Relaxed surfaces of ScY3O6 (Ia-3)

Miller indices refer to the conventional cell with roughly a = 10.4 Å. A slab's termination, or an adsorbate's site, needn't be the most stable one. Unless it was free, the lattice is the bulk crystal's, which may come from another functional.

A (111) slab (96 O, 16 Sc and 48 Y atoms), relaxed in r2SCAN:
160
Lattice="14.739 0 0 7.3695 12.7644 0 0 0 26.3881" pbc="T T F"
O 14.722 1.936 7.715
O 9.055 11.812 7.715
O 20.441 11.781 7.715
O 3.736 1.949 7.989
O 11.183 2.261 7.989
O 7.189 8.554 7.989
O 7.148 2.074 8.168
O 9.369 5.153 8.168
O 5.592 5.537 8.168
O 12.587 5.132 8.261
O 18.74 8.335 8.261
O 12.89 12.062 8.261
Sc 0 0 8.47
Y 9.198 2.931 8.482
Y 5.309 3.333 8.482
Y 7.602 6.5 8.482
Y 11.414 0.148 8.571
Y 1.791 2.806 8.571
Y 8.904 9.81 8.571
Y 13.108 3.023 8.767
Y 20.306 9.84 8.767
Y 10.803 12.665 8.767
Sc 7.268 0.113 8.855
Sc 11.007 6.238 8.855
Sc 3.834 6.414 8.855
Y 14.371 6.179 8.995
Y 16.941 9.356 8.995
Y 12.905 9.994 8.995
O 16.39 7.156 9.113
O 12.741 7.757 9.113
O 15.086 10.616 9.113
O 9.271 0.697 9.307
O 3.338 4.387 9.307
O 9.5 7.68 9.307
O 15.037 4.146 9.589
O 10.811 10.434 9.589
O 18.37 10.949 9.589
O 13.045 0.92 9.738
O 1.644 1.007 9.738
O 7.42 10.837 9.738
O 5.741 3.254 10.645
O 9.05 3.345 10.645
O 7.317 6.165 10.645
O 7.043 0.096 10.881
O 11.135 6.051 10.881
O 3.931 6.617 10.881
O 12.794 3.506 11.1
O 20.045 9.327 11.1
O 11.378 12.696 11.1
O 14.414 6.352 11.165
O 16.77 9.307 11.165
O 13.033 9.87 11.165
Y 8.969 1.207 11.482
Y 3.93 4.393 11.482
Y 16.53 7.097 11.482
Y 9.209 7.164 11.482
Y 12.62 7.665 11.482
Y 15.067 10.767 11.482
Sc 14.697 4.19 11.68
Sc 7.37 4.255 11.694
Sc 18.501 10.633 11.68
Sc 11.019 10.706 11.68
Y 2.099 0.897 11.882
Y 5.49 1.369 11.913
Y 12.913 1.37 11.882
Y 10.808 4.07 11.913
Y 5.81 7.325 11.913
Y 7.096 10.498 11.882
O 15.003 2.167 12.199
O 9.114 11.452 12.199
O 20.1 11.909 12.199
O 16.659 5.004 12.291
O 10.743 8.6 12.291
O 16.816 11.925 12.291
O 10.793 1.893 12.553
O 3.612 2.471 12.553
O 7.703 8.4 12.553
O 7.416 2.366 12.728
O 5.71 5.159 12.728
O 8.982 5.239 12.728
O 13.126 7.525 13.66
O 16.398 7.605 13.66
O 14.693 10.399 13.66
O 14.405 4.364 13.836
O 18.496 10.293 13.836
O 11.316 10.872 13.836
O 5.293 0.839 14.097
O 11.366 4.164 14.097
O 5.45 7.761 14.097
O 2.009 0.855 14.189
O 12.994 1.312 14.189
O 7.105 10.597 14.189
Y 15.012 2.266 14.506
Y 16.299 5.439 14.475
Y 11.3 8.694 14.475
Y 9.196 11.395 14.506
Y 16.618 11.395 14.475
Y 20.009 11.868 14.506
Sc 3.608 2.132 14.708
Sc 11.089 2.058 14.708
Sc 14.739 8.51 14.694
Sc 7.412 8.574 14.708
Y 7.042 1.997 14.906
Y 9.489 5.1 14.906
Y 12.899 5.6 14.906
Y 5.578 5.668 14.906
Y 18.179 8.371 14.906
Y 13.139 11.558 14.906
O 9.076 2.895 15.223
O 5.339 3.457 15.223
O 7.694 6.412 15.223
O 10.73 0.068 15.288
O 2.064 3.437 15.288
O 9.315 9.259 15.288
O 18.178 6.147 15.507
O 10.974 6.713 15.507
O 15.066 12.669 15.507
O 14.791 6.599 15.743
O 13.059 9.42 15.743
O 16.367 9.51 15.743
O 14.689 1.927 16.65
O 9.064 11.844 16.65
O 20.465 11.757 16.65
O 3.739 1.815 16.799
O 11.298 2.33 16.799
O 7.072 8.619 16.799
O 12.609 5.084 17.081
O 18.771 8.377 17.081
O 12.838 12.067 17.081
O 7.023 2.148 17.276
O 9.367 5.007 17.276
O 5.719 5.608 17.276
Y 9.203 2.771 17.393
Y 5.167 3.409 17.393
Y 7.738 6.585 17.393
Sc 18.275 6.351 17.533
Sc 11.101 6.527 17.533
Sc 14.841 12.651 17.533
Y 11.305 0.099 17.622
Y 1.803 2.924 17.622
Y 9 9.741 17.622
Y 13.205 2.954 17.817
Y 20.317 9.959 17.817
Y 10.695 12.616 17.817
Sc 0 0 17.918
Y 14.507 6.264 17.906
Y 16.8 9.431 17.906
Y 12.911 9.834 17.906
O 9.219 0.703 18.127
O 3.369 4.43 18.127
O 9.521 7.632 18.127
O 16.517 7.227 18.22
O 12.74 7.611 18.22
O 14.961 10.69 18.22
O 14.919 4.21 18.399
O 10.926 10.503 18.399
O 18.372 10.815 18.399
O 1.668 0.983 18.674
O 13.054 0.953 18.674
O 7.387 10.828 18.674

A (110) slab (48 O, 8 Sc and 24 Y atoms), relaxed in r2SCAN with the first 33 atoms held:
80
Lattice="9.0258 0 0 -3.0086 8.5096 0 0 0 28.7807" pbc="T T F"
Y 4.299 2.888 11.597
Y -1.718 7.143 11.597
O 2.01 2.944 11.695
O 6.49 3.354 11.762
O -0.473 5.257 11.82
Y 7.307 1.215 11.859
O -0.634 8.391 13.118
O 2.01 6.421 13.176
Y 4.299 6.534 13.177
Sc 4.513 0 13.439
O -0.473 2.352 13.381
Sc -1.504 4.255 13.439
O 6.49 6.158 13.498
Y 1.718 1.976 13.702
O 4.007 2.089 13.703
O 6.651 0.118 13.761
Y -1.29 7.294 15.02
O 6.49 3.252 15.058
O -0.473 5.156 15.117
O 4.007 5.566 15.183
Y 7.736 1.367 15.282
Y 1.718 5.621 15.282
O 2.01 3.4 15.447
O 0.903 7.761 15.38
O 0.903 0.821 15.505
Y 4.299 3.343 15.544
O 3.912 8.437 16.802
Y 7.307 4.406 16.862
O 6.651 6.602 16.861
O 3.642 1.79 17.066
Sc 1.504 2.127 17.124
Sc 4.513 6.382 17.124
O -0.634 2.465 17.183
O 0.969 1.366 7.843
Y 4.824 3.124 7.831
O 0.341 7.177 7.836
O 5.537 1.052 7.855
Y 7.757 1.373 8.05
Y 1.796 5.614 8.045
O 6.87 3.466 8.105
O 3.896 5.077 8.068
Y -1.751 7.696 8.239
O 5.044 7.774 8.306
Y 4.309 0.132 9.4
O 0.922 4.202 9.374
O 3.653 2.377 9.48
Sc 1.503 2.127 9.705
O 6.663 6.056 9.696
Sc 4.568 6.407 9.681
O 2.385 6.69 9.79
O 2.078 0.101 10.048
Y -1.287 4.136 10.022
O -0.609 1.944 10.06
Y 1.734 5.156 11.368
O 5.134 7.693 11.4
O 5.101 0.727 11.462
O 3.996 5.097 11.458
Y 1.742 8.362 17.313
O 2.389 6.157 17.406
O 5.112 4.309 17.469
Y 7.754 0.947 18.721
O 0.989 0.876 18.777
O 2.109 3.442 18.829
O -0.822 5.07 18.81
Y -1.696 7.185 18.968
O 5.027 7.181 19.046
O 5.537 1.026 19.143
Y 4.287 2.897 19.081
O 0.52 7.598 19.079
Y 1.386 5.507 19.399
O 8.009 2.284 20.416
Sc 4.521 0.03 20.519
Y 1.233 2.342 20.524
O 5.367 4.191 20.483
Sc -1.411 4.316 20.599
O 3.316 1.587 20.822
O 2.628 6.829 20.828
Y 4.81 6.161 20.911
O -2.066 6.366 20.988
O 0.561 4.35 21.086

A (111) slab (144 O, 24 Sc and 72 Y atoms), relaxed in r2SCAN with the first 80 atoms held:
240
Lattice="14.739 0 0 7.3695 12.7644 0 0 0 32.4053" pbc="T T F"
O 13.12 7.507 13.667
O 16.417 7.609 13.667
O 14.68 10.413 13.667
O 14.417 4.373 13.828
O 18.482 10.299 13.828
O 11.317 10.857 13.828
O 5.304 0.821 14.097
O 11.376 4.183 14.097
O 5.429 7.761 14.097
O 2.007 0.855 14.193
O 12.995 1.311 14.193
O 7.106 10.599 14.193
Y 15.001 2.279 14.484
Y 16.319 5.47 14.484
Y 11.317 8.661 14.484
Y 9.212 11.398 14.484
Y 16.581 11.398 14.484
Y 20.004 11.852 14.484
Sc 3.685 2.127 14.698
Sc 11.054 2.127 14.698
Sc 7.37 8.51 14.698
Sc 14.739 8.51 14.698
Y 7.107 1.976 14.912
Y 9.474 5.167 14.912
Y 5.527 5.621 14.912
Y 12.897 5.621 14.912
Y 18.162 8.358 14.912
Y 13.159 11.549 14.912
O 9.113 2.944 15.204
O 5.362 3.4 15.204
O 7.633 6.421 15.204
O 10.732 0.072 15.3
O 2.066 3.434 15.3
O 9.31 9.259 15.3
O 18.161 6.163 15.569
O 10.996 6.72 15.569
O 15.061 12.646 15.569
O 14.798 6.606 15.729
O 13.061 9.41 15.729
O 16.358 9.512 15.729
O 14.68 1.903 16.676
O 20.49 11.762 16.676
O 9.047 11.863 16.676
O 3.743 1.79 16.836
O 11.317 2.347 16.836
O 7.048 8.628 16.836
O 12.673 5.076 17.106
O 18.746 8.437 17.106
O 12.798 12.015 17.106
O 7.106 2.089 17.201
O 9.377 5.11 17.201
O 5.626 5.566 17.201
Y 11.317 0.151 17.493
Y 1.842 2.888 17.493
Y 9.212 2.888 17.493
Y 5.265 3.343 17.493
Y 7.632 6.534 17.493
Y 8.95 9.725 17.493
Sc 0 0 17.707
Sc 7.37 0 17.707
Sc 3.685 6.382 17.707
Sc 11.054 6.382 17.707
Y 13.159 3.04 17.921
Y 14.477 6.231 17.921
Y 16.844 9.422 17.921
Y 12.897 9.876 17.921
Y 20.266 9.876 17.921
Y 10.792 12.613 17.921
O 16.483 7.199 18.213
O 12.732 7.655 18.213
O 15.002 10.675 18.213
O 9.31 0.749 18.308
O 3.363 4.327 18.308
O 9.435 7.689 18.308
O 15.061 4.137 18.577
O 10.791 10.417 18.577
O 18.365 10.975 18.577
O 13.061 0.901 18.738
O 1.619 1.002 18.738
O 7.428 10.861 18.738
O 14.72 1.934 7.72
O 9.054 11.814 7.72
O 20.443 11.781 7.72
O 3.735 1.945 7.992
O 11.187 2.263 7.992
O 7.186 8.557 7.992
O 7.149 2.074 8.161
O 9.369 5.154 8.161
O 5.591 5.536 8.161
O 12.59 5.131 8.259
O 18.74 8.338 8.259
O 12.888 12.06 8.259
Sc 0 0 8.477
Y 9.2 2.932 8.477
Y 5.309 3.331 8.477
Y 7.6 6.501 8.477
Y 11.414 0.149 8.571
Y 1.791 2.805 8.571
Y 8.903 9.811 8.571
Sc 7.267 0.114 8.848
Y 13.109 3.024 8.774
Sc 11.007 6.237 8.848
Sc 3.834 6.414 8.848
Y 20.304 9.841 8.774
Y 10.804 12.664 8.774
Y 14.373 6.179 8.993
Y 16.94 9.357 8.993
Y 12.904 9.992 8.993
O 16.39 7.158 9.112
O 12.743 7.756 9.112
O 15.084 10.615 9.112
O 9.271 0.696 9.297
O 3.336 4.387 9.297
O 9.501 7.681 9.297
O 15.038 4.147 9.591
O 10.811 10.431 9.591
O 18.367 10.95 9.591
O 13.042 0.92 9.746
O 1.646 1.01 9.746
O 7.421 10.834 9.746
O 5.739 3.247 10.637
O 9.057 3.346 10.637
O 7.312 6.171 10.637
O 7.045 0.095 10.872
O 11.134 6.054 10.872
O 3.929 6.615 10.872
O 12.794 3.509 11.106
O 20.042 9.326 11.106
O 11.381 12.694 11.106
O 14.418 6.355 11.166
O 16.765 9.309 11.166
O 13.033 9.865 11.166
Y 8.974 1.209 11.473
Y 3.929 4.389 11.473
Y 16.535 7.098 11.48
Y 9.205 7.167 11.473
Y 12.618 7.66 11.48
Y 15.064 10.771 11.48
Sc 14.698 4.201 11.685
Sc 7.37 4.255 11.694
Sc 18.491 10.629 11.685
Sc 11.028 10.699 11.685
Y 2.106 0.897 11.889
Y 5.503 1.367 11.914
Y 12.909 1.376 11.889
Y 10.803 4.082 11.914
Y 5.802 7.315 11.914
Y 7.093 10.492 11.889
O 15.005 2.169 12.203
O 9.115 11.45 12.203
O 20.097 11.91 12.203
O 16.667 5.009 12.294
O 10.743 8.59 12.294
O 16.806 11.93 12.294
O 10.788 1.905 12.566
O 3.625 2.469 12.566
O 7.696 8.39 12.566
O 7.429 2.358 12.709
O 5.697 5.152 12.709
O 8.983 5.255 12.709
O 5.756 3.255 19.696
O 9.042 3.358 19.696
O 7.31 6.152 19.696
O 7.043 0.119 19.839
O 11.114 6.04 19.839
O 3.951 6.605 19.839
O 12.811 3.501 20.111
O 20.041 9.344 20.111
O 11.365 12.684 20.111
O 14.473 6.34 20.202
O 16.75 9.364 20.202
O 12.993 9.824 20.202
Y 8.937 1.195 20.492
Y 3.936 4.427 20.492
Y 9.236 7.142 20.492
Y 16.569 7.134 20.517
Y 12.633 7.612 20.517
Y 15.015 10.782 20.517
Sc 7.37 4.255 20.711
Sc 14.78 4.309 20.72
Sc 11.081 10.575 20.72
Sc 18.357 10.645 20.72
Y 2.121 0.849 20.925
Y 5.534 1.343 20.932
Y 12.943 1.412 20.925
Y 10.81 4.121 20.932
Y 5.765 7.301 20.932
Y 7.045 10.503 20.925
O 15.06 2.155 21.24
O 9.075 11.409 21.24
O 20.082 11.965 21.24
O 16.684 5 21.299
O 10.727 8.58 21.299
O 16.806 11.948 21.299
O 10.81 1.894 21.533
O 3.605 2.456 21.533
O 7.694 8.415 21.533
O 7.427 2.339 21.768
O 5.682 5.163 21.768
O 9 5.262 21.768
O 13.093 7.5 22.66
O 16.436 7.589 22.66
O 14.688 10.44 22.66
O 14.44 4.362 22.814
O 18.48 10.324 22.814
O 11.297 10.842 22.814
O 5.238 0.828 23.108
O 11.403 4.122 23.108
O 5.468 7.814 23.108
O 1.996 0.753 23.293
O 13.089 1.352 23.293
O 7.024 10.659 23.293
Y 15.105 2.33 23.412
Y 9.204 11.282 23.412
Y 19.907 11.917 23.412
Sc 10.905 2.096 23.557
Sc 3.732 2.273 23.557
Y 16.369 5.485 23.632
Sc 7.472 8.396 23.557
Y 11.305 8.61 23.632
Y 16.543 11.433 23.632
Y 12.948 5.705 23.834
Y 18.064 8.361 23.834
Y 13.206 11.463 23.834
Y 7.139 2.009 23.929
Y 9.43 5.178 23.929
Y 5.539 5.577 23.929
Sc 14.739 8.51 23.928
O 10.738 0.172 24.146
O 2.149 3.379 24.146
O 9.221 9.214 24.146
O 9.148 2.973 24.245
O 5.37 3.355 24.245
O 7.59 6.436 24.245
O 18.291 6.247 24.414
O 11.004 6.565 24.414
O 14.922 12.717 24.414
O 14.758 6.576 24.685
O 13.055 9.46 24.685
O 16.404 9.493 24.685
